Relaxed structures: Al0.125Ga0.875As0.375Sb0.625/Zn0.8125Mg0.1875Se0.8125Te0.1875 on ZnS0.25Te0.75(110)

Each layer is strained to the substrate's lattice, and an alloy is one quasirandom cell.

Bulk Al0.125Ga0.875As0.375Sb0.625, strained in its (110) plane (2 Al, 6 As, 14 Ga and 10 Sb atoms), relaxed in r2SCAN+rVV10:
32
Lattice="8.3552 0 0 0 11.816 0 0 0 8.4393" pbc="T T T"
Sb 2.052 4.48 1.093
Sb 6.297 4.486 1.094
Ga 8.337 6.095 1.059
Sb 2.064 10.29 1.085
As 6.306 10.285 1.084
Ga 4.283 11.694 1.057
Ga 4.188 5.992 1.171
Ga 8.263 11.793 1.157
Sb 4.205 1.426 3.162
As 8.316 1.416 3.162
Ga 1.972 2.857 3.164
Ga 6.374 2.903 3.16
As 4.208 7.437 3.162
As 8.331 7.434 3.163
Ga 2.089 8.718 3.164
Ga 6.278 8.862 3.157
Sb 2.053 4.477 5.242
Sb 6.297 4.477 5.239
Ga 4.191 5.992 5.158
Sb 2.06 10.288 5.242
As 6.312 10.264 5.244
Al 8.246 11.789 5.158
Ga 8.335 6.093 5.271
Al 4.301 11.673 5.272
Sb 4.213 1.428 7.387
Sb 8.322 1.428 7.388
Ga 2.087 2.966 7.391
Ga 6.268 3.02 7.393
Sb 4.198 7.423 7.386
As 8.317 7.436 7.386
Ga 1.975 8.813 7.384
Ga 6.364 8.951 7.392

Bulk Zn0.8125Mg0.1875Se0.8125Te0.1875, strained in its (110) plane (3 Mg, 13 Se, 3 Te and 13 Zn atoms), relaxed in r2SCAN+rVV10:
32
Lattice="8.3552 0 0 0 11.816 0 0 0 8.0522" pbc="T T T"
Zn 4.135 5.803 0.945
Se 6.295 10.481 0.944
Zn 4.115 11.712 0.94
Zn 0.056 0.003 0.999
Se 2.057 4.415 0.973
Se 6.301 4.51 1.028
Zn 0.047 5.899 0.999
Se 2.049 10.328 0.982
Zn 6.36 2.958 2.947
Se 0.025 1.489 2.999
Te 4.155 1.496 3
Zn 1.999 3.013 3.014
Se 0.087 7.376 3.005
Te 4.129 7.405 3.008
Zn 2.012 8.927 3.013
Mg 6.414 8.976 2.996
Zn 0.042 0.032 5.032
Zn 0.119 5.965 5.042
Se 2.054 4.411 5.061
Te 6.299 4.487 5.05
Zn 4.055 5.864 5.107
Se 2.051 10.338 5.053
Se 6.297 10.485 5.057
Zn 4.13 11.741 5.092
Zn 2.068 2.915 7.048
Mg 6.265 8.832 7.023
Se 0.096 1.432 7.055
Se 4.066 1.413 7.056
Se 0.067 7.379 7.062
Se 4.09 7.364 7.064
Zn 2.066 8.831 7.051
Mg 6.264 2.777 7.191

A superlattice of the two layers (4 Al, 12 As, 28 Ga, 6 Mg, 20 Sb, 26 Se, 6 Te and 26 Zn atoms), relaxed in r2SCAN:
128
Lattice="8.3552 0 0 0 11.816 0 0 0 32.9831" pbc="T T T"
Sb 6.276 4.528 1.016
Sb 2.08 10.297 1.03
Sb 2.073 4.479 1.053
As 6.285 10.378 1.132
Ga 4.247 11.75 1.123
Ga 4.171 6.035 1.213
Ga 0.002 6.053 1.192
Ga 8.294 11.797 1.198
As 8.31 1.533 3.126
Sb 4.209 1.558 3.161
Ga 1.973 2.965 3.184
Ga 6.372 3.059 3.156
As 4.209 7.546 3.152
As 8.327 7.538 3.182
Ga 2.086 8.823 3.17
Ga 6.275 8.998 3.191
Al 8.245 0.087 5.133
Ga 4.196 6.091 5.14
Sb 2.059 10.399 5.246
Sb 2.052 4.587 5.254
Sb 6.303 4.579 5.271
Ga 8.336 6.201 5.285
As 6.319 10.369 5.276
Al 4.309 11.776 5.253
Sb 4.214 1.535 7.369
Sb 8.323 1.54 7.365
Ga 2.089 3.073 7.398
Ga 6.268 3.127 7.427
Sb 4.197 7.524 7.365
As 8.324 7.542 7.393
Ga 1.979 8.925 7.395
Ga 6.365 9.045 7.403
Sb 2.053 4.576 9.547
Ga 8.344 6.197 9.497
Sb 2.069 10.403 9.539
As 6.309 10.399 9.509
Ga 4.288 11.806 9.48
Ga 8.268 0.088 9.569
Sb 6.3 4.592 9.57
Ga 4.185 6.096 9.585
Sb 4.209 1.526 11.59
As 8.315 1.511 11.584
Ga 1.972 2.949 11.623
Ga 6.376 3.009 11.646
As 4.208 7.559 11.555
As 8.332 7.551 11.585
Ga 2.087 8.844 11.633
Ga 6.28 8.98 11.57
Ga 4.189 6.118 13.53
Al 8.253 0.085 13.589
Sb 2.061 4.599 13.68
Sb 6.295 4.594 13.726
Ga 8.345 6.209 13.677
Sb 2.067 10.393 13.746
As 6.31 10.371 13.656
Al 4.303 11.801 13.714
Ga 6.359 8.923 15.692
Sb 8.342 1.513 15.816
Ga 2.082 3.049 15.802
Sb 4.191 7.418 15.807
As 8.332 7.457 15.82
Sb 4.19 1.513 15.855
Ga 6.273 3.072 15.859
Ga 1.986 8.849 15.86
Zn 4.176 5.746 17.8
Zn 0.004 5.945 17.765
Se 6.307 10.34 17.761
Zn 4.137 11.638 17.804
Se 2.035 4.421 17.888
Se 6.321 4.432 17.909
Se 2.028 10.279 17.911
Zn 0.022 11.779 17.88
Zn 6.366 2.819 19.797
Se 0.029 1.382 19.925
Te 4.153 1.384 19.906
Zn 1.997 2.915 19.888
Se 0.078 7.289 19.88
Te 4.122 7.308 19.91
Zn 2.004 8.822 19.905
Mg 6.402 8.855 19.86
Se 2.057 4.318 21.939
Te 6.294 4.392 21.884
Zn 0.115 5.867 21.909
Se 2.053 10.241 21.94
Se 6.295 10.374 21.922
Zn 0.039 11.74 21.944
Zn 4.056 5.779 22.013
Zn 4.131 11.642 22.002
Zn 2.065 2.816 23.92
Se 0.064 7.281 23.933
Zn 2.065 8.731 23.923
Mg 6.269 8.737 23.907
Se 0.086 1.337 23.957
Se 4.07 1.321 23.955
Mg 6.26 2.69 24.03
Se 4.096 7.275 23.969
Se 2.06 4.323 25.894
Se 6.297 4.417 25.915
Zn 4.136 5.72 25.903
Zn 0.045 5.801 25.921
Se 2.051 10.232 25.898
Se 6.296 10.363 25.897
Zn 4.122 11.614 25.883
Zn 0.051 11.717 25.946
Zn 6.36 2.863 27.82
Se 0.022 1.392 27.945
Te 4.159 1.397 27.948
Zn 2 2.913 27.92
Se 0.08 7.271 27.943
Zn 2.006 8.816 27.906
Te 4.123 7.298 27.989
Mg 6.406 8.865 27.962
Te 6.302 4.391 29.921
Se 2.046 10.248 29.914
Se 2.052 4.303 29.97
Zn 0.121 5.855 29.99
Se 6.299 10.381 30.017
Zn 4.129 11.616 30.03
Zn 0.042 11.737 29.977
Zn 4.056 5.75 30.098
Zn 2.066 8.785 31.924
Se 0.088 1.309 32.028
Se 4.072 1.291 31.999
Mg 6.258 2.633 31.993
Zn 2.068 2.856 31.998
Se 0.058 7.338 31.985
Se 4.102 7.325 32.024
Mg 6.268 8.801 32.037
